Relaxed structures from a DFT study of the aqueous equilibrium [In(NH3)3(H2O)3]³⁺ ⇌ [In(NH3)3(OH)(H2O)2]²⁺ + H⁺

They can include metastable forms and fragments. Learned potentials proposed many of the starting structures.

A dissolved species (15 H, 1 In, 3 N and 3 O atoms, charge +3, singlet), relaxed in B3LYP-D4 in a continuum of water:
22
pbc="F F F"
In 0.025 -0.031 0.024
N -1.868 -1.2 -0.115
H -2.667 -0.598 -0.341
H -2.086 -1.673 0.768
H -1.817 -1.923 -0.84
N 1.144 -1.366 1.413
H 0.693 -1.432 2.332
H 2.102 -1.036 1.568
H 1.209 -2.318 1.039
N -0.708 1.486 1.484
H -0.058 2.274 1.561
H -0.819 1.091 2.423
H -1.618 1.87 1.208
O 0.867 -1.272 -1.679
O 1.967 1.112 -0.274
O -0.659 1.365 -1.637
H -0.468 1.042 -2.534
H 2.373 1.451 0.543
H 1.768 -1.02 -1.948
H 1.89 1.879 -0.868
H -1.609 1.578 -1.629
H 0.339 -1.278 -2.495

A dissolved species (17 H, 1 In, 3 N and 4 O atoms, charge +3, singlet), relaxed in B3LYP-D4 in a continuum of water:
25
pbc="F F F"
In 0.033 -0.014 0.057
N -0.644 -1.693 -1.201
H -0.266 -1.635 -2.152
H -0.338 -2.588 -0.806
H -1.665 -1.726 -1.277
N 0.478 1.51 -1.572
H 1.458 1.807 -1.561
H -0.098 2.351 -1.477
H 0.294 1.126 -2.504
N 0.541 1.493 1.591
H 0.377 1.133 2.536
H 1.528 1.763 1.535
H -0.014 2.349 1.488
O -2.144 1.024 -0.348
O -1.595 -0.719 1.614
O 2.197 -0.701 -0.718
O 1.118 -1.436 1.592
H -2.176 1.979 -0.171
H -2.482 0.921 -1.252
H -1.71 -1.678 1.718
H -2.45 -0.381 1.295
H 2.944 -0.32 -0.227
H 2.411 -0.567 -1.656
H 0.593 -1.826 2.309
H 1.609 -2.17 1.19

A dissolved species (13 H, 1 In, 3 N and 2 O atoms, charge +3, singlet), relaxed in B3LYP-D4 in a continuum of water:
19
pbc="F F F"
In 0.032 0.028 -0.025
N -1.444 -1.041 1.163
H -1.675 -1.946 0.738
H -1.106 -1.225 2.114
H -2.318 -0.508 1.241
N 1.166 -0.996 -1.575
H 1.676 -0.324 -2.16
H 1.856 -1.643 -1.179
H 0.554 -1.538 -2.196
N 0.37 2.145 0.355
H 1.267 2.45 -0.04
H 0.392 2.35 1.36
H -0.363 2.729 -0.064
O -1.499 0.558 -1.612
O 1.715 -0.431 1.426
H -2.27 1.063 -1.299
H 1.58 -0.095 2.329
H -1.862 -0.202 -2.101
H 1.93 -1.375 1.523

A dissolved species (15 H, 1 In, 3 N and 3 O atoms, charge +3, singlet), relaxed in B3LYP-D4 in a continuum of water:
22
pbc="F F F"
In -0.001 -0.038 -0.037
N 0.863 -0.739 1.897
H 1.224 0.041 2.456
H 1.638 -1.394 1.754
H 0.16 -1.221 2.467
N 0.614 -1.736 -1.342
H 0.363 -1.562 -2.32
H 0.162 -2.613 -1.065
H 1.627 -1.894 -1.311
N 1.643 1.38 -0.558
H 2.492 0.885 -0.851
H 1.897 1.969 0.242
H 1.379 2.007 -1.324
O -1.933 -1.175 0.329
O -1.201 0.782 -1.78
O -1.08 1.58 1.135
H -0.521 2.103 1.736
H -2.104 0.426 -1.842
H -2.557 -0.714 0.916
H -1.297 1.75 -1.803
H -1.554 2.226 0.583
H -1.816 -2.061 0.714

A dissolved species with 12 outer waters (39 H, 1 In, 3 N and 15 O atoms, charge +3, singlet), relaxed in B3LYP-D4 in a continuum of water:
58
pbc="F F F"
In 0.883 -0.75 -0.646
N 2.107 -1.104 1.192
H 1.594 -0.853 2.041
H 2.957 -0.526 1.158
H 2.378 -2.091 1.279
N 1.169 -2.813 -1.472
H 0.29 -3.188 -1.836
H 1.505 -3.451 -0.733
H 1.847 -2.833 -2.238
N 2.466 0.308 -1.823
H 2.905 -0.294 -2.525
H 3.204 0.647 -1.189
H 2.063 1.11 -2.319
O -0.972 -1.417 0.459
O -0.527 -0.352 -2.331
O 0.426 1.254 0.298
H -0.069 1.122 1.145
H -1.471 -0.341 -2.015
H -1.811 -1.28 -0.052
H -0.346 0.522 -2.779
H -0.117 1.898 -0.254
H -0.948 -2.306 0.909
O -3.438 2.164 -0.364
H -3.643 2.254 0.581
H -4.2 2.556 -0.82
O 4.191 1.024 0.505
H 3.695 1.839 0.744
H 5.127 1.255 0.59
O 0.162 2.027 -3.307
H -0.223 2.357 -4.133
H -0.262 2.549 -2.582
O -0.872 0.37 2.528
H -1.694 0.784 2.832
H -1.138 -0.306 1.862
O 1.984 -4.153 1.028
H 1.088 -4.09 1.433
H 2.314 -5.036 1.25
O -5.091 -1.661 -2.294
H -4.906 -1.987 -3.189
H -5.415 -2.44 -1.813
O 2.358 3.081 1.055
H 2.326 3.166 2.02
H 1.682 2.395 0.838
O 0.571 5.064 0.074
H 1.252 4.47 0.464
H 0.229 5.58 0.82
O -2.912 -0.483 -1.118
H -3.698 -0.909 -1.536
H -3.185 0.42 -0.837
O -0.519 -3.54 2
H -1.187 -4.197 2.249
H -0.348 -2.995 2.813
O -0.908 3.065 -1.055
H -1.847 2.938 -0.794
H -0.557 3.883 -0.625
O 0.102 -1.814 4.003
H -0.324 -1.923 4.866
H -0.25 -0.969 3.642

A dissolved species with 12 outer waters (41 H, 1 In, 3 N and 16 O atoms, charge +3, singlet), relaxed in B3LYP-D4 in a continuum of water:
61
pbc="F F F"
In 0.088 0.203 0.785
N -0.678 -1.546 -0.326
H -0.649 -1.387 -1.338
H -0.121 -2.383 -0.132
H -1.649 -1.755 -0.08
N 0.725 1.66 -0.878
H 1.722 1.879 -0.822
H 0.215 2.544 -0.824
H 0.551 1.27 -1.809
N 0.674 1.852 2.146
H 0.524 1.618 3.13
H 1.673 2.057 2.011
H 0.12 2.689 1.928
O -1.978 1.206 0.059
O -1.573 -0.121 2.417
O 2.219 -0.546 -0.049
O 1.119 -1.122 2.401
H -1.963 2.106 0.479
H -2.038 1.385 -0.915
H -1.394 -0.763 3.139
H -2.478 -0.315 2.078
H 2.483 -1.442 0.267
H 2.295 -0.575 -1.042
H 0.561 -1.466 3.134
H 1.643 -1.888 2.061
O -3.592 -1.214 -2.208
H -3.302 -0.471 -1.656
H -3.929 -1.871 -1.579
O -0.056 0.287 -3.658
H 0.092 0.566 -4.575
H -0.534 -0.587 -3.72
O 2.379 -0.686 -2.722
H 3.099 -0.153 -3.093
H 1.553 -0.311 -3.109
O -1.519 3.701 1.001
H -2.197 4.248 1.426
H -1.426 4.059 0.083
O -1.445 -2.007 -3.721
H -2.225 -1.806 -3.147
H -1.007 -2.766 -3.307
O -2.066 1.822 -2.577
H -2.891 1.72 -3.075
H -1.385 1.286 -3.054
O -0.682 -1.882 4.338
H -0.586 -1.596 5.26
H -1.01 -2.795 4.379
O 2.684 -2.946 1.152
H 2.319 -3.765 0.784
H 3.569 -3.179 1.533
O 3.542 1.617 1.172
H 4.264 1.314 1.742
H 3.193 0.802 0.749
O 5.111 -3.561 2.206
H 5.183 -3.329 3.146
H 5.841 -3.084 1.781
O -1.353 4.352 -1.652
H -1.575 3.491 -2.077
H -0.497 4.61 -2.027
O -4.011 -0.259 1.158
H -4.189 -1.063 0.647
H -3.439 0.296 0.577

A dissolved species (14 H, 1 In, 3 N and 3 O atoms, charge +2, singlet), relaxed in B3LYP-D4 in a continuum of water:
21
pbc="F F F"
In 0.169 -0.016 0.25
N 1.97 0.278 -1.098
H 1.913 1.143 -1.645
H 2.079 -0.492 -1.765
H 2.834 0.325 -0.55
N -1.199 -0.038 -1.542
H -1.21 -0.957 -1.993
H -2.167 0.186 -1.292
H -0.907 0.642 -2.252
N -0.28 2.171 0.619
H -0.064 2.76 -0.191
H 0.268 2.529 1.407
H -1.267 2.325 0.847
O 1.159 -0.234 2.062
O 0.364 -2.303 -0.205
O -1.792 -0.716 1.323
H 1.491 -1.139 2.156
H -2.548 -0.107 1.259
H -0.353 -2.826 0.194
H -1.644 -0.842 2.275
H 1.185 -2.692 0.14

A dissolved species (12 H, 1 In, 3 N and 2 O atoms, charge +2, singlet), relaxed in B3LYP-D4 in a continuum of water:
18
pbc="F F F"
In -0.06 0.216 -0.36
N 0.668 -1.811 -1.073
H -0.063 -2.311 -1.588
H 1.471 -1.72 -1.704
H 0.96 -2.417 -0.299
N 1.818 0.591 0.742
H 1.881 0.008 1.583
H 1.899 1.568 1.041
H 2.64 0.379 0.166
N -1.637 -0.703 0.891
H -1.236 -1.161 1.717
H -2.313 -0.009 1.226
H -2.161 -1.417 0.373
O -0.492 1.123 -2.14
O -0.682 2.27 0.564
H -1.51 2.625 0.198
H -0.384 0.489 -2.865
H -0.8 2.282 1.529

A dissolved species (10 H, 1 In, 3 N and 1 O atoms, charge +2, singlet), relaxed in B3LYP-D4 in a continuum of water:
15
pbc="F F F"
In 0.1 0.105 -0.446
N 0.774 1.575 1.04
H 0.462 1.331 1.986
H 0.409 2.51 0.827
H 1.798 1.643 1.061
N -2.081 0.027 -0.286
H -2.509 0.919 -0.559
H -2.388 -0.181 0.671
H -2.472 -0.699 -0.898
N 0.844 -1.831 0.27
H 0.578 -2.59 -0.367
H 0.474 -2.063 1.198
H 1.868 -1.833 0.339
O 0.59 0.554 -2.365
H 1.554 0.532 -2.47

A dissolved species (14 H, 1 In, 3 N and 3 O atoms, charge +2, singlet), relaxed in B3LYP-D4 in a continuum of water:
21
pbc="F F F"
In 0.311 -0.023 0.028
N 0.784 -0.354 -2.16
H 1.796 -0.386 -2.315
H 0.4 -1.241 -2.5
H 0.411 0.386 -2.762
N 0.411 2.241 -0.019
H -0.135 2.661 0.74
H 1.376 2.567 0.089
H 0.057 2.635 -0.897
N -1.901 0.027 -0.409
H -2.218 -0.831 -0.871
H -2.147 0.808 -1.025
H -2.456 0.133 0.445
O -0.402 0.173 2.25
O 2.262 -0.39 0.634
O -0.105 -2.318 0.256
H 2.302 -0.466 1.599
H 0.649 -2.764 0.677
H -0.848 -0.622 2.589
H -0.88 -2.569 0.787
H 0.335 0.332 2.865

A dissolved species with 12 outer waters (38 H, 1 In, 3 N and 15 O atoms, charge +2, singlet), relaxed in B3LYP-D4 in a continuum of water:
57
pbc="F F F"
In -0.154 0.306 0.119
N 1.785 1.019 -0.788
H 1.695 1.178 -1.797
H 2.549 0.346 -0.656
H 2.065 1.905 -0.346
N -1.294 0.444 -1.807
H -1.843 -0.403 -1.972
H -1.946 1.24 -1.791
H -0.65 0.559 -2.603
N -0.749 2.358 0.831
H -1.398 2.798 0.169
H 0.08 2.958 0.911
H -1.221 2.336 1.743
O 0.716 -0.214 1.989
O 0.278 -1.845 -0.617
O -2.182 -0.56 0.911
H 1.271 -1.007 1.879
H -2.919 0.105 0.86
H -0.564 -2.376 -0.628
H -2.057 -0.716 1.881
H 0.904 -2.278 0.02
O -3.072 2.764 -1.144
H -3.7 3.369 -1.566
H -3.556 2.362 -0.387
O 2.163 1.721 3.061
H 1.674 2.022 3.841
H 1.61 0.975 2.675
O 2.127 -4.03 -4.37
H 2.392 -4.812 -3.86
H 1.283 -4.283 -4.777
O -2.205 -2.868 -0.596
H -2.411 -2.116 0.006
H -2.394 -3.669 -0.084
O -2.543 1.951 3.285
H -2.16 1.075 3.532
H -2.856 2.351 4.11
O 2.249 -2.521 1.081
H 2.949 -2.191 0.462
H 2.51 -3.418 1.337
O -1.381 -0.517 3.499
H -0.482 -0.461 3.039
H -1.315 -1.191 4.19
O 3.802 -1.355 -0.815
H 3.287 -1.559 -1.635
H 4.726 -1.559 -1.019
O -4.017 1.419 1.068
H -4.941 1.191 1.249
H -3.624 1.7 1.934
O 2.083 3.457 0.971
H 2.621 4.248 1.121
H 2.178 2.907 1.791
O 1.97 -1.755 -2.813
H 1.99 -2.58 -3.351
H 1.278 -1.887 -2.125
O 0.983 0.624 -3.747
H 1.048 0.748 -4.705
H 1.372 -0.266 -3.565
